Relaxed structures from a DFT study of Sn on Zr's site in ZrO2 (P21/c)

They can include metastable forms and reference structures, such as a clean host or a free molecule. Learned potentials proposed many of the starting structures, and made any amorphous part.

A periodic cell (O96SnZr47), relaxed in r2SCAN:
144
Lattice="-4.2817 -10.4501 -5.2588 4.2817 -10.4501 5.2588 -11.1779 5.2251 5.2588" pbc="T T T"
Zr -3.38 -10.231 -3.734
O -4.954 -9.105 -2.747
O -4.474 -11.793 -2.515
O -4.483 -6.567 -2.513
O -2.632 -14.798 -1.813
O -7.777 -9.568 -1.809
O -2.632 -9.575 -1.813
O -2.631 -4.35 -1.813
Zr -6.05 -10.664 -1.528
Zr -6.065 -5.443 -1.531
Zr -3.818 -13.28 -1.104
Zr -8.972 -8.057 -1.101
Zr -3.815 -8.052 -1.105
O -2.09 -17.413 -0.814
O -7.23 -12.188 -0.815
O -2.087 -12.188 -0.813
O -12.392 -6.971 -0.819
O -7.243 -6.958 -0.814
O -2.085 -6.962 -0.817
O -0.24 -19.633 -0.117
O -5.396 -14.406 -0.119
O -0.242 -14.406 -0.111
O -10.542 -9.184 -0.111
O -5.392 -9.174 -0.117
O -0.241 -9.181 -0.114
O -10.547 -3.959 -0.119
O -0.239 -3.956 -0.121
O -5.42 -3.949 -0.109
O -4.909 -11.712 0.115
O -10.071 -6.494 0.119
O -4.912 -6.482 0.114
O -3.069 -13.934 0.817
O -8.218 -8.705 0.82
O -3.067 -8.705 0.817
O -13.372 -3.487 0.816
O -8.241 -3.49 0.808
O -3.064 -3.491 0.808
Zr -1.342 -18.071 1.103
Zr -6.492 -12.837 1.1
Zr -1.342 -12.84 1.109
Zr -11.644 -7.62 1.105
Zr -6.49 -7.609 1.102
Zr -1.336 -7.615 1.105
Zr -11.644 -2.392 1.105
Sn -6.515 -2.435 1.051
Zr -1.335 -2.388 1.102
Zr -4.257 -15.455 1.524
Zr 0.898 -15.455 1.528
Zr -9.406 -10.225 1.531
Zr -4.254 -10.222 1.524
Zr 0.901 -10.229 1.532
Zr -9.41 -5.006 1.529
Zr -4.253 -4.995 1.526
Zr 0.898 -5.005 1.528
Zr -4.264 0.21 1.54
O -2.526 -16.547 1.811
O -7.675 -11.315 1.813
O -2.524 -11.318 1.814
O -12.83 -6.101 1.813
O -7.678 -6.095 1.816
O -2.525 -6.093 1.812
O -7.642 -0.901 1.817
O -2.519 -0.872 1.815
O -5.838 -14.329 2.508
O -0.676 -14.327 2.518
O -10.985 -9.105 2.519
O -5.829 -9.093 2.513
O -0.677 -9.103 2.516
O -10.987 -3.881 2.514
O -0.68 -3.879 2.512
O -5.84 -3.818 2.488
O -5.826 1.355 2.518
O -5.35 -17.014 2.747
O -5.352 -11.788 2.742
O -0.2 -6.567 2.749
O -5.354 -6.548 2.747
O -10.502 -1.347 2.744
O -10.505 -11.793 2.752
O -0.2 -11.787 2.766
O -10.505 -6.57 2.752
O -5.314 -1.307 2.792
O -8.658 -14.806 3.447
O -3.511 -14.8 3.439
O -3.507 -9.574 3.444
O 1.655 -9.573 3.445
O -3.526 -4.357 3.448
O -8.66 -4.35 3.446
O -8.643 0.862 3.43
O -8.657 -9.572 3.45
Zr -6.93 -15.9 3.732
Zr -12.081 -10.67 3.737
Zr -6.928 -10.664 3.734
Zr -1.785 -10.668 3.738
Zr -12.081 -5.443 3.736
Zr -6.934 -5.439 3.734
Zr -1.779 -5.444 3.732
Zr -12.076 -0.219 3.729
Zr -6.91 -0.235 3.738
Zr -4.713 -13.284 4.139
Zr -9.835 2.38 4.147
Zr -9.841 -13.283 4.156
Zr 0.466 -13.281 4.157
Zr -9.845 -8.055 4.162
Zr -4.692 -8.051 4.156
Zr 0.465 -8.061 4.16
Zr -9.841 -2.831 4.157
Zr -4.688 -2.81 4.155
O -8.111 -12.188 4.44
O -2.972 -12.196 4.435
O 2.184 -12.179 4.447
O -8.112 -6.957 4.446
O -2.958 -6.966 4.44
O -8.114 -1.738 4.456
O -6.26 -9.183 5.142
O -1.107 -9.197 5.145
O -6.262 -3.957 5.135
O -0.665 -11.752 5.413
O -10.94 -11.719 5.377
O -5.788 -11.72 5.372
O -10.941 -6.494 5.385
O -5.784 -6.494 5.376
O -0.636 -6.495 5.375
O -10.938 -1.267 5.376
O -5.787 -1.271 5.393
O -10.938 3.954 5.371
O -9.089 -8.713 6.076
O -3.932 -8.717 6.069
O 1.212 -8.713 6.078
O -9.091 -3.491 6.076
O -3.939 -3.479 6.082
O -9.088 1.73 6.068
Zr -7.356 -7.622 6.365
Zr -2.207 -7.618 6.364
Zr -7.365 -2.392 6.367
Zr -5.098 -10.248 6.78
Zr -5.122 -5.001 6.78
O -8.55 -11.325 7.072
O -8.549 -6.105 7.076
O -3.395 -6.101 7.069
O -8.552 -0.877 7.08
O -6.689 -9.115 7.766
O -6.699 -3.883 7.77
O -6.22 -6.575 8.004
Zr -7.793 -5.447 8.99

A periodic cell (O96SnZr47, charge -2), relaxed in r2SCAN:
144
Lattice="-4.2817 -10.4501 -5.2588 4.2817 -10.4501 5.2588 -11.1779 5.2251 5.2588" pbc="T T T"
Zr -3.379 -10.227 -3.726
O -4.948 -9.099 -2.739
O -4.465 -11.792 -2.509
O -4.467 -6.575 -2.51
O -2.637 -14.825 -1.789
O -2.636 -9.597 -1.794
O -7.737 -9.529 -1.821
O -2.607 -4.355 -1.834
Zr -6.054 -10.665 -1.531
Zr -6.032 -5.466 -1.527
Zr -3.812 -13.28 -1.101
Zr -8.958 -8.058 -1.111
Zr -3.817 -8.057 -1.09
O -2.081 -17.44 -0.83
O -7.208 -12.179 -0.8
O -2.065 -12.217 -0.846
O -12.399 -6.968 -0.816
O -7.231 -6.968 -0.81
O -2.077 -6.971 -0.824
O -5.228 -4.105 -0.195
O -10.676 -3.971 -0.156
O -0.251 -19.638 -0.106
O -5.37 -14.406 -0.106
O -0.233 -14.411 -0.125
O -10.545 -9.175 -0.113
O -5.385 -9.201 -0.106
O -0.239 -9.185 -0.119
O -0.235 -3.966 -0.111
O -4.884 -11.725 0.118
O -4.899 -6.564 0.139
O -10.066 -6.499 0.108
O -3.061 -13.924 0.831
O -8.227 -8.711 0.824
O -3.054 -8.707 0.818
O -13.396 -3.463 0.837
O -3.038 -3.471 0.82
O -8.479 -3.446 0.791
Zr -1.349 -18.084 1.102
Zr -6.483 -12.834 1.095
Zr -1.321 -12.844 1.091
Zr -11.646 -7.624 1.099
Zr -6.484 -7.622 1.116
Zr -1.322 -7.62 1.1
Zr -11.629 -2.401 1.088
Sn -6.619 -2.434 1.089
Zr -1.331 -2.39 1.105
Zr -4.243 -15.454 1.533
Zr 0.907 -15.455 1.528
Zr -9.414 -10.234 1.528
Zr -4.24 -10.231 1.526
Zr 0.901 -10.236 1.516
Zr -9.434 -5.028 1.523
Zr -4.225 -5.001 1.537
Zr 0.904 -5.008 1.526
Zr -4.285 0.182 1.521
O -2.513 -16.549 1.791
O -7.692 -11.332 1.813
O -2.488 -11.29 1.76
O -12.815 -6.077 1.798
O -7.652 -6.059 1.792
O -2.5 -6.105 1.811
O -2.501 -0.858 1.803
O -7.682 -0.697 1.833
O -5.827 -14.329 2.504
O -0.669 -14.334 2.484
O -10.991 -9.113 2.51
O -5.842 -9.133 2.51
O -0.666 -9.107 2.512
O -10.996 -3.888 2.52
O -0.644 -3.874 2.511
O -5.825 1.38 2.523
O -5.345 -17.005 2.743
O -5.37 -11.787 2.722
O -0.178 -11.814 2.675
O -10.513 -6.589 2.737
O -5.34 -6.631 2.741
O -0.174 -6.578 2.741
O -5.687 -4.05 2.709
O -10.499 -1.349 2.737
O -10.512 -11.796 2.769
O -5.223 -1.211 2.918
O -8.685 -14.807 3.45
O -3.495 -9.56 3.437
O 1.646 -9.594 3.445
O -3.364 -4.274 3.427
O -3.498 -14.818 3.462
O -8.67 -9.593 3.452
O -8.659 -4.367 3.455
O -8.693 0.891 3.501
Zr -6.943 -15.899 3.726
Zr -12.083 -10.675 3.742
Zr -6.928 -10.665 3.728
Zr -1.747 -10.686 3.721
Zr -12.077 -5.445 3.729
Zr -6.897 -5.43 3.739
Zr -1.751 -5.439 3.734
Zr -12.077 -0.218 3.721
Zr -6.919 -0.211 3.733
Zr -4.716 -13.286 4.125
Zr -9.836 -8.059 4.15
Zr -9.828 -2.834 4.147
Zr -9.851 -13.279 4.169
Zr 0.465 -13.277 4.157
Zr -4.679 -8.064 4.153
Zr 0.456 -8.075 4.166
Zr -4.683 -2.828 4.162
Zr -9.859 2.401 4.16
O -2.999 -12.169 4.309
O -8.127 -12.188 4.437
O 2.256 -12.23 4.41
O -8.103 -6.998 4.421
O -2.958 -6.942 4.44
O -8.103 -1.75 4.432
O -6.275 -9.165 5.132
O -1.16 -9.145 5.149
O -0.456 -11.601 5.222
O -6.294 -3.939 5.202
O -10.923 -6.489 5.346
O -10.952 -11.721 5.385
O -5.807 -11.696 5.354
O -5.789 -6.47 5.37
O -0.616 -6.489 5.379
O -10.931 -1.269 5.369
O -5.807 -1.274 5.431
O -10.923 3.969 5.384
O -9.097 -8.702 6.076
O 1.204 -8.72 6.071
O -3.976 -8.642 6.098
O -9.11 -3.466 6.082
O -3.932 -3.487 6.074
O -9.107 1.765 6.107
Zr -7.36 -7.615 6.347
Zr -2.209 -7.609 6.361
Zr -7.364 -2.396 6.376
Zr -5.127 -10.212 6.8
Zr -5.138 -4.993 6.791
O -8.533 -6.078 7.045
O -8.538 -11.324 7.058
O -3.396 -6.073 7.062
O -8.54 -0.853 7.066
O -6.722 -9.09 7.775
O -6.717 -3.872 7.795
O -6.22 -6.562 7.999
Zr -7.799 -5.447 8.992

A periodic cell (O96SnZr47, charge +1, net moment 1 μB), relaxed in HSEsol:
144
Lattice="-4.2413 -10.3586 -5.1965 4.2413 -10.3586 5.1965 -11.0873 5.1793 5.1965" pbc="T T T"
Zr -3.354 -10.144 -3.685
O -4.916 -9.028 -2.705
O -4.439 -11.694 -2.492
O -4.439 -6.514 -2.5
O -2.608 -14.68 -1.797
O -7.733 -9.509 -1.78
O -2.613 -9.498 -1.791
O -2.616 -4.332 -1.784
Zr -5.996 -10.575 -1.51
Zr -6.001 -5.401 -1.526
Zr -3.784 -13.169 -1.088
Zr -8.882 -7.975 -1.08
Zr -3.787 -7.989 -1.09
O -2.062 -17.267 -0.814
O -7.176 -12.089 -0.812
O -2.068 -12.086 -0.805
O -12.281 -6.911 -0.805
O -7.17 -6.908 -0.812
O -2.066 -6.913 -0.81
O -0.236 -19.461 -0.11
O -5.348 -14.284 -0.106
O -0.24 -14.284 -0.108
O -10.446 -9.09 -0.089
O -5.348 -9.1 -0.106
O -0.235 -9.102 -0.106
O -10.435 -3.916 -0.105
O -5.356 -3.928 -0.111
O -0.233 -3.927 -0.107
O -4.876 -11.617 0.106
O -9.983 -6.432 0.111
O -4.866 -6.433 0.101
O -3.043 -13.816 0.804
O -8.151 -8.616 0.821
O -3.038 -8.64 0.802
O -13.265 -3.45 0.808
O -3.04 -3.458 0.802
O -8.16 -3.425 0.838
Sn -6.385 -2.482 1.023
Zr -1.323 -17.912 1.083
Zr -6.435 -12.734 1.085
Zr -1.325 -12.735 1.089
Zr -1.32 -7.561 1.087
Zr -11.546 -7.543 1.097
Zr -6.426 -7.55 1.088
Zr -11.554 -2.378 1.084
Zr -1.32 -2.377 1.089
Zr -4.22 -15.318 1.512
Zr 0.89 -15.325 1.504
Zr -9.321 -10.134 1.528
Zr -4.218 -10.143 1.509
Zr 0.89 -10.131 1.51
Zr -9.325 -4.965 1.522
Zr -4.194 -4.978 1.511
Zr 0.891 -4.967 1.51
Zr -4.214 0.207 1.518
O -2.504 -16.398 1.79
O -7.604 -11.212 1.788
O -2.513 -11.244 1.814
O -2.493 -6.051 1.797
O -12.72 -6.037 1.791
O -7.597 -6.026 1.782
O -7.668 -0.967 1.816
O -2.499 -0.865 1.79
O -5.786 -14.211 2.491
O -0.665 -14.204 2.491
O -10.888 -9.019 2.497
O -5.777 -9.026 2.497
O -0.67 -9.026 2.493
O -0.675 -3.851 2.494
O -10.892 -3.838 2.494
O -5.769 -3.821 2.466
O -5.799 1.317 2.495
O -5.306 -16.878 2.706
O -10.415 -11.692 2.702
O -5.306 -11.694 2.708
O -0.195 -11.682 2.718
O -10.418 -6.504 2.71
O -5.304 -6.511 2.705
O -0.195 -6.514 2.709
O -10.41 -1.32 2.699
O -5.348 -1.317 2.707
O -8.586 -14.686 3.406
O -3.472 -14.652 3.413
O -8.592 -9.499 3.421
O -3.468 -9.485 3.388
O 1.635 -9.493 3.405
O -8.592 -4.328 3.415
O -3.494 -4.333 3.415
O -8.585 0.858 3.373
Zr -6.867 -15.759 3.686
Zr -11.976 -10.575 3.679
Zr -6.876 -10.575 3.68
Zr -1.758 -10.567 3.685
Zr -11.984 -5.394 3.689
Zr -6.869 -5.396 3.682
Zr -1.758 -5.401 3.693
Zr -11.99 -0.223 3.698
Zr -6.832 -0.174 3.739
Zr -9.762 -13.165 4.104
Zr -4.672 -13.156 4.108
Zr 0.478 -13.163 4.098
Zr -9.772 -7.98 4.115
Zr -4.652 -7.992 4.104
Zr 0.463 -7.986 4.113
Zr -9.77 -2.808 4.098
Zr -4.649 -2.794 4.104
Zr -9.755 2.375 4.116
O -8.029 -1.723 4.309
O -8.039 -12.1 4.376
O 2.18 -12.086 4.381
O -8.046 -6.899 4.383
O -2.942 -6.917 4.404
O -2.959 -12.042 4.462
O -6.232 -9.081 5.096
O -1.091 -9.12 5.093
O -6.21 -3.919 5.075
O -0.645 -11.655 5.333
O -10.846 -11.617 5.298
O -5.761 -11.593 5.302
O -10.855 -6.434 5.311
O -5.736 -6.441 5.304
O -0.639 -6.442 5.309
O -10.849 -1.263 5.3
O -5.743 -1.245 5.311
O -10.849 3.919 5.304
O -3.871 -8.743 5.987
O -9.034 -8.614 6.015
O 1.196 -8.628 6.014
O -9.018 -3.431 5.992
O -3.915 -3.448 6.007
O -9.016 1.724 5.999
Zr -2.187 -7.561 6.285
Zr -7.324 -7.524 6.28
Zr -7.293 -2.381 6.278
Zr -5.201 -10.099 6.7
Zr -5.081 -4.965 6.704
O -8.465 -11.208 6.978
O -3.378 -6.073 6.991
O -8.477 -6.016 6.98
O -8.463 -0.856 6.957
O -6.674 -9.01 7.689
O -6.645 -3.842 7.677
O -6.179 -6.51 7.902
Zr -7.732 -5.39 8.884

A periodic cell (O96SnZr47), relaxed in HSEsol:
144
Lattice="-4.2413 -10.3586 -5.1965 4.2413 -10.3586 5.1965 -11.0873 5.1793 5.1965" pbc="T T T"
Zr -3.35 -10.143 -3.686
O -4.909 -9.024 -2.705
O -4.435 -11.691 -2.494
O -4.443 -6.51 -2.492
O -2.615 -14.679 -1.785
O -7.716 -9.496 -1.781
O -2.614 -9.502 -1.784
O -2.614 -4.322 -1.784
Zr -5.996 -10.569 -1.514
Zr -6.01 -5.394 -1.516
Zr -3.787 -13.162 -1.087
Zr -8.896 -7.985 -1.085
Zr -3.784 -7.98 -1.088
O -2.065 -17.271 -0.811
O -7.162 -12.092 -0.813
O -2.062 -12.092 -0.811
O -12.28 -6.92 -0.816
O -7.175 -6.908 -0.812
O -2.06 -6.911 -0.814
O -0.237 -19.462 -0.107
O -5.35 -14.28 -0.109
O -0.239 -14.28 -0.101
O -10.452 -9.103 -0.101
O -5.346 -9.095 -0.107
O -0.238 -9.101 -0.104
O -10.456 -3.924 -0.109
O -5.372 -3.916 -0.099
O -0.236 -3.922 -0.111
O -4.869 -11.609 0.105
O -9.986 -6.436 0.109
O -4.872 -6.425 0.104
O -3.051 -13.801 0.815
O -8.156 -8.619 0.818
O -3.049 -8.618 0.814
O -8.176 -3.45 0.807
O -3.045 -3.45 0.807
O -13.265 -3.446 0.813
Sn -6.459 -2.412 1.041
Zr -1.329 -17.914 1.087
Zr -6.436 -12.726 1.084
Zr -1.33 -12.729 1.092
Zr -11.544 -7.555 1.088
Zr -6.434 -7.544 1.086
Zr -1.324 -7.55 1.088
Zr -11.544 -2.372 1.088
Zr -1.324 -2.369 1.085
Zr -4.223 -15.322 1.509
Zr 0.888 -15.321 1.513
Zr -9.329 -10.137 1.517
Zr -4.221 -10.135 1.509
Zr 0.89 -10.141 1.517
Zr -9.332 -4.963 1.514
Zr -4.22 -4.953 1.511
Zr 0.888 -4.963 1.514
Zr -4.23 0.207 1.525
O -2.5 -16.392 1.782
O -7.605 -11.206 1.784
O -2.497 -11.208 1.784
O -12.716 -6.037 1.785
O -7.608 -6.032 1.787
O -2.499 -6.029 1.784
O -7.575 -0.885 1.788
O -2.493 -0.853 1.786
O -5.789 -14.204 2.487
O -0.672 -14.202 2.496
O -10.892 -9.024 2.497
O -5.781 -9.014 2.492
O -0.672 -9.022 2.495
O -10.895 -3.846 2.493
O -5.793 -3.786 2.466
O -0.675 -3.844 2.491
O -5.779 1.343 2.497
O -5.308 -16.867 2.706
O -10.419 -11.691 2.711
O -5.309 -11.686 2.701
O -0.201 -11.685 2.723
O -10.419 -6.513 2.711
O -5.312 -6.493 2.706
O -0.202 -6.51 2.707
O -10.415 -1.335 2.703
O -5.275 -1.3 2.747
O -8.594 -14.686 3.413
O -3.49 -14.682 3.406
O -8.592 -9.499 3.417
O -3.487 -9.5 3.41
O 1.632 -9.5 3.412
O -8.595 -4.322 3.413
O -3.506 -4.33 3.415
O -8.579 0.846 3.396
Zr -6.872 -15.758 3.685
Zr -11.98 -10.575 3.689
Zr -6.87 -10.57 3.686
Zr -1.771 -10.573 3.69
Zr -11.98 -5.394 3.688
Zr -6.876 -5.389 3.686
Zr -1.766 -5.394 3.684
Zr -11.975 -0.215 3.682
Zr -6.853 -0.23 3.691
Zr -9.763 -13.164 4.111
Zr -4.676 -13.166 4.094
Zr 0.456 -13.163 4.112
Zr -9.766 -7.983 4.116
Zr -4.657 -7.979 4.11
Zr 0.456 -7.988 4.114
Zr -9.762 -2.804 4.112
Zr -4.653 -2.785 4.11
Zr -9.757 2.362 4.102
O -8.039 -12.092 4.381
O -2.944 -12.1 4.373
O 2.169 -12.083 4.387
O -8.04 -6.906 4.386
O -2.93 -6.915 4.381
O -8.044 -1.731 4.396
O -6.21 -9.104 5.09
O -1.101 -9.116 5.092
O -6.212 -3.922 5.083
O -10.852 -11.615 5.305
O -5.743 -11.617 5.299
O -0.665 -11.648 5.339
O -10.853 -6.436 5.312
O -5.741 -6.436 5.304
O -0.636 -6.437 5.302
O -10.851 -1.255 5.304
O -5.742 -1.258 5.32
O -10.85 3.92 5.299
O -9.023 -8.626 6.012
O -3.91 -8.631 6.004
O 1.19 -8.626 6.013
O -9.026 -3.45 6.011
O -3.917 -3.438 6.017
O -9.022 1.726 6.003
Zr -7.297 -7.557 6.285
Zr -2.192 -7.554 6.285
Zr -7.306 -2.373 6.289
Zr -5.064 -10.159 6.704
Zr -5.085 -4.96 6.704
O -8.476 -11.215 6.981
O -8.476 -6.041 6.985
O -3.365 -6.037 6.979
O -8.479 -0.859 6.989
O -6.638 -9.034 7.683
O -6.648 -3.848 7.687
O -6.174 -6.518 7.9
Zr -7.733 -5.397 8.88

A periodic cell (O96SnZr47, charge -2), relaxed in HSEsol:
144
Lattice="-4.2413 -10.3586 -5.1965 4.2413 -10.3586 5.1965 -11.0873 5.1793 5.1965" pbc="T T T"
Zr -3.349 -10.139 -3.679
O -4.902 -9.019 -2.698
O -4.425 -11.689 -2.487
O -4.428 -6.518 -2.489
O -2.62 -14.705 -1.761
O -7.674 -9.453 -1.794
O -2.619 -9.524 -1.766
O -2.587 -4.325 -1.808
Zr -5.999 -10.57 -1.516
Zr -5.977 -5.417 -1.511
Zr -3.779 -13.163 -1.084
Zr -8.883 -7.986 -1.094
Zr -3.785 -7.986 -1.073
O -2.056 -17.297 -0.827
O -7.141 -12.082 -0.798
O -2.039 -12.122 -0.843
O -12.287 -6.92 -0.815
O -7.163 -6.917 -0.807
O -2.053 -6.921 -0.822
O -5.174 -4.075 -0.188
O -0.247 -19.467 -0.096
O -5.323 -14.281 -0.096
O -0.23 -14.286 -0.116
O -10.455 -9.096 -0.103
O -5.339 -9.121 -0.096
O -0.236 -9.106 -0.11
O -10.586 -3.941 -0.147
O -0.232 -3.932 -0.102
O -4.844 -11.621 0.108
O -4.859 -6.507 0.129
O -9.983 -6.442 0.098
O -3.043 -13.791 0.83
O -8.165 -8.624 0.823
O -3.034 -8.622 0.814
O -13.288 -3.423 0.835
O -8.432 -3.389 0.8
O -3.015 -3.433 0.816
Zr -1.336 -17.926 1.087
Zr -6.427 -12.724 1.078
Zr -1.31 -12.733 1.075
Zr -11.547 -7.559 1.083
Zr -6.429 -7.557 1.099
Zr -1.31 -7.556 1.083
Zr -11.529 -2.382 1.072
Sn -6.567 -2.412 1.076
Zr -1.319 -2.371 1.089
Zr -4.209 -15.321 1.519
Zr 0.897 -15.32 1.513
Zr -9.338 -10.147 1.513
Zr -4.206 -10.143 1.512
Zr 0.891 -10.148 1.502
Zr -9.358 -4.983 1.507
Zr -4.191 -4.959 1.523
Zr 0.894 -4.966 1.511
Zr -4.25 0.18 1.508
O -2.46 -11.178 1.73
O -2.487 -16.393 1.763
O -7.622 -11.222 1.784
O -12.702 -6.014 1.769
O -7.583 -5.992 1.76
O -2.473 -6.045 1.784
O -2.474 -0.841 1.775
O -7.608 -0.675 1.801
O -5.78 -14.203 2.482
O -0.664 -14.207 2.462
O -5.793 -9.051 2.49
O -10.899 -9.031 2.489
O -0.661 -9.026 2.491
O -10.906 -3.854 2.498
O -0.639 -3.84 2.49
O -5.776 1.37 2.503
O -0.18 -11.71 2.638
O -5.303 -16.857 2.702
O -10.426 -11.694 2.728
O -5.329 -11.684 2.681
O -5.299 -6.572 2.7
O -10.428 -6.531 2.697
O -0.174 -6.522 2.7
O -5.636 -4.018 2.688
O -10.413 -1.337 2.695
O -5.179 -1.198 2.879
O -8.621 -14.69 3.417
O -3.48 -14.7 3.433
O -8.607 -9.52 3.419
O -3.473 -9.485 3.403
O 1.626 -9.518 3.409
O -8.599 -4.343 3.423
O -3.34 -4.242 3.392
O -8.63 0.868 3.467
Zr -6.886 -15.76 3.678
Zr -11.982 -10.58 3.694
Zr -6.872 -10.57 3.68
Zr -1.733 -10.591 3.674
Zr -11.976 -5.396 3.682
Zr -6.843 -5.382 3.691
Zr -1.736 -5.391 3.685
Zr -11.976 -0.215 3.673
Zr -6.861 -0.207 3.686
Zr -9.772 -13.162 4.123
Zr -4.683 -13.165 4.08
Zr 0.457 -13.16 4.112
Zr -9.759 -7.987 4.104
Zr -4.645 -7.991 4.107
Zr 0.448 -8.003 4.12
Zr -9.75 -2.809 4.1
Zr -4.648 -2.801 4.116
Zr -9.78 2.381 4.115
O -2.974 -12.073 4.243
O -8.055 -12.093 4.376
O 2.239 -12.132 4.352
O -8.031 -6.949 4.36
O -2.93 -6.892 4.38
O -8.031 -1.746 4.371
O -6.224 -9.086 5.08
O -1.151 -9.067 5.096
O -6.243 -3.907 5.148
O -0.458 -11.498 5.154
O -10.863 -11.618 5.313
O -5.764 -11.59 5.281
O -10.835 -6.432 5.275
O -5.745 -6.415 5.299
O -0.615 -6.431 5.307
O -10.843 -1.258 5.297
O -10.835 3.935 5.311
O -5.764 -1.262 5.358
O -9.03 -8.615 6.01
O -3.955 -8.555 6.034
O 1.185 -8.633 6.006
O -9.044 -3.426 6.016
O -3.909 -3.447 6.01
O -9.041 1.76 6.042
Zr -7.302 -7.55 6.269
Zr -2.194 -7.544 6.282
Zr -7.306 -2.377 6.297
Zr -5.091 -10.123 6.722
Zr -5.102 -4.952 6.714
O -8.465 -11.215 6.967
O -8.459 -6.014 6.955
O -3.367 -6.01 6.97
O -8.466 -0.835 6.975
O -6.669 -9.01 7.69
O -6.665 -3.837 7.711
O -6.175 -6.507 7.896
Zr -7.739 -5.398 8.882
